Relaxed structures: Fm-3m Pt(111) on P21/m V2O5(001)

7 cells of Pt(111) on 2 of V2O5(001), with [12-3] along [010]; the film is strained by −2.0% and −3.6% in the plane and +3.9% along its normal. The learned potential PET-MAD placed the film on the substrate, for up to three pairs of terminations. DFT then relaxed up to 6 Å on each side of the interface, with the rest of the substrate held and the rest of the film rigid, and the same atoms of each slab alone.

The interface (O60Pt42V24), relaxed in r2SCAN+rVV10:
126
Lattice="-7.0981 0 0 -3.549 -6.2482 0 0 0 48" pbc="T T F"
O -7.982 -4.368 6.567
O -4.433 -4.368 6.567
O -4.438 -0.365 7.948
O -0.889 -0.365 7.948
V -7.984 -4.764 8.071
V -4.435 -4.764 8.071
O -9.762 -4.739 8.683
O -6.213 -4.739 8.683
O -7.988 -2.866 8.813
O -4.439 -2.866 8.813
V -4.439 -1.341 9.368
V -0.89 -1.341 9.368
O -6.213 -1.039 9.83
O -2.664 -1.039 9.83
O -7.989 -5.428 10.311
O -4.439 -5.428 10.311
V -9.764 -5.114 10.757
V -6.215 -5.114 10.757
O -6.213 -3.585 11.286
O -2.664 -3.585 11.286
O -7.988 -1.719 11.457
O -4.439 -1.719 11.457
V -6.214 -1.681 12.062
V -2.665 -1.681 12.062
O -9.76 -6.097 12.188
O -6.211 -6.097 12.188
O -7.985 -4.295 13.559
O -4.436 -4.295 13.559
O -6.211 -2.102 13.569
O -2.662 -2.102 13.569
O -4.436 -0.3 14.94
O -0.887 -0.3 14.94
V -7.985 -4.694 15.084
V -4.436 -4.694 15.084
O -9.76 -4.689 15.684
O -6.211 -4.689 15.684
O -7.985 -2.823 15.838
O -4.436 -2.823 15.838
V -4.436 -1.274 16.369
V -0.887 -1.274 16.369
O -6.211 -0.961 16.84
O -2.662 -0.961 16.84
O -7.985 -5.398 17.284
O -4.436 -5.398 17.284
V -9.76 -5.086 17.755
V -6.211 -5.086 17.755
O -6.211 -3.537 18.286
O -2.662 -3.537 18.286
O -7.985 -1.671 18.44
O -4.436 -1.671 18.44
V -6.211 -1.665 19.04
V -2.662 -1.665 19.04
O -9.76 -6.059 19.184
O -6.211 -6.059 19.184
O -7.985 -4.258 20.555
O -4.436 -4.258 20.555
O -6.211 -2.064 20.565
O -2.662 -2.064 20.565
O -4.427 -0.243 21.959
O -0.897 -0.232 21.961
V -7.981 -4.605 22.073
V -4.442 -4.601 22.075
O -6.212 -4.622 22.687
O -2.66 -4.638 22.668
O -7.987 -2.756 22.814
O -4.435 -2.753 22.83
V -4.435 -1.206 23.356
V -0.891 -1.214 23.35
O -6.207 -0.913 23.874
O -2.667 -0.927 23.883
O -7.977 -5.321 24.308
O -4.443 -5.31 24.303
V -9.76 -4.98 24.71
V -6.21 -4.991 24.76
O -2.659 -3.446 25.243
O -6.215 -3.474 25.352
O -7.983 -1.57 25.383
O -4.443 -1.583 25.476
V -2.661 -1.565 25.967
V -6.235 -1.514 25.962
O -6.198 -6.002 26.207
O -9.765 -5.943 26.172
O -2.532 -2.098 27.507
O -6.385 -1.829 27.555
Pt -2.223 -2.369 29.501
Pt -6.755 -1.537 29.527
Pt -5.255 -5.945 29.577
Pt -9.815 -5.078 29.578
Pt -7.277 -4.205 29.582
Pt -4.736 -3.323 29.617
Pt -4.241 -0.579 29.62
Pt -8.066 -1.9 31.853
Pt -4.008 -5.468 31.983
Pt -8.572 -4.58 31.981
Pt -6.032 -3.689 31.997
Pt -3.487 -2.786 31.958
Pt -5.543 -1.013 31.966
Pt -2.998 -0.109 32
Pt -5.3 -5.857 34.34
Pt -9.859 -4.964 34.343
Pt -7.323 -4.069 34.34
Pt -4.782 -3.175 34.342
Pt -2.248 -2.285 34.3
Pt -6.828 -1.397 34.301
Pt -4.291 -0.507 34.344
Pt -6.645 -6.062 36.706
Pt -4.11 -5.169 36.706
Pt -8.673 -4.277 36.706
Pt -6.138 -3.384 36.706
Pt -3.603 -2.492 36.706
Pt -1.068 -1.599 36.706
Pt -5.631 -0.706 36.706
Pt -8.162 -5.769 39.051
Pt -5.627 -4.877 39.051
Pt -3.092 -3.984 39.051
Pt -7.655 -3.091 39.051
Pt -5.12 -2.199 39.051
Pt -2.585 -1.306 39.051
Pt -7.148 -0.414 39.051
Pt -9.68 -5.473 41.44
Pt -7.145 -4.581 41.44
Pt -4.61 -3.688 41.44
Pt -2.075 -2.795 41.44
Pt -6.638 -1.903 41.44
Pt -4.103 -1.01 41.44
Pt -1.568 -0.117 41.44

The strained slab of Fm-3m Pt(111) alone (Pt42), relaxed in r2SCAN+rVV10:
42
Lattice="-7.0981 0 0 -3.549 -6.2482 0 0 0 25.6" pbc="T T F"
Pt -5.186 -6.18 6.881
Pt -9.749 -5.288 6.881
Pt -7.213 -4.395 6.881
Pt -4.678 -3.502 6.881
Pt -2.143 -2.61 6.881
Pt -6.707 -1.717 6.881
Pt -4.171 -0.825 6.881
Pt -3.991 -5.526 9.283
Pt -8.554 -4.633 9.283
Pt -6.019 -3.74 9.283
Pt -3.484 -2.848 9.283
Pt -8.047 -1.955 9.283
Pt -5.512 -1.062 9.283
Pt -2.977 -0.17 9.283
Pt -5.291 -5.874 11.645
Pt -9.854 -4.981 11.645
Pt -7.319 -4.089 11.645
Pt -4.784 -3.196 11.645
Pt -2.249 -2.304 11.645
Pt -6.812 -1.411 11.645
Pt -4.277 -0.518 11.645
Pt -6.635 -6.091 14.015
Pt -4.1 -5.198 14.015
Pt -8.663 -4.305 14.015
Pt -6.128 -3.413 14.015
Pt -3.593 -2.52 14.015
Pt -1.058 -1.628 14.015
Pt -5.621 -0.735 14.015
Pt -8.153 -5.798 16.36
Pt -5.618 -4.905 16.36
Pt -3.083 -4.013 16.36
Pt -7.646 -3.12 16.36
Pt -5.111 -2.228 16.36
Pt -2.576 -1.335 16.36
Pt -7.139 -0.442 16.36
Pt -9.671 -5.502 18.75
Pt -7.136 -4.609 18.75
Pt -4.601 -3.717 18.75
Pt -2.065 -2.824 18.75
Pt -6.628 -1.931 18.75
Pt -4.093 -1.039 18.75
Pt -1.558 -0.146 18.75
